Relaxed structures: Ni2Ga with Sb on 2 of 8 Ga sites

The cell and atoms relaxed within their starting symmetry. The learned potential PET-MAD chose the sites of any additives.

The crystal (Ga6Ni16Sb2), relaxed in r2SCAN:
{"group": "P-1", "cell": {"a": 6.449, "b": 6.464, "c": 8.13, "alpha": 71.91, "beta": 71.94, "gamma": 65.99}, "sites": [["Ga", "2i", 0.2135, 0.54, 0.8113], ["Ga", "2i", 0.2859, 0.9497, 0.9406], ["Ga", "2i", 0.3011, 0.9603, 0.4301], ["Ni", "1e", 0.5, 0.5, 0], ["Ni", "1h", 0.5, 0.5, 0.5], ["Ni", "2i", 0.002, 0.0022, 0.2445], ["Ni", "2i", 0.0291, 0.7074, 0.0563], ["Ni", "2i", 0.0446, 0.7265, 0.5655], ["Ni", "2i", 0.2499, 0.2482, 0.1267], ["Ni", "2i", 0.2514, 0.2467, 0.6257], ["Ni", "2i", 0.4442, 0.801, 0.6864], ["Ni", "2i", 0.471, 0.8045, 0.1774], ["Sb", "2i", 0.2109, 0.5445, 0.3104]]}
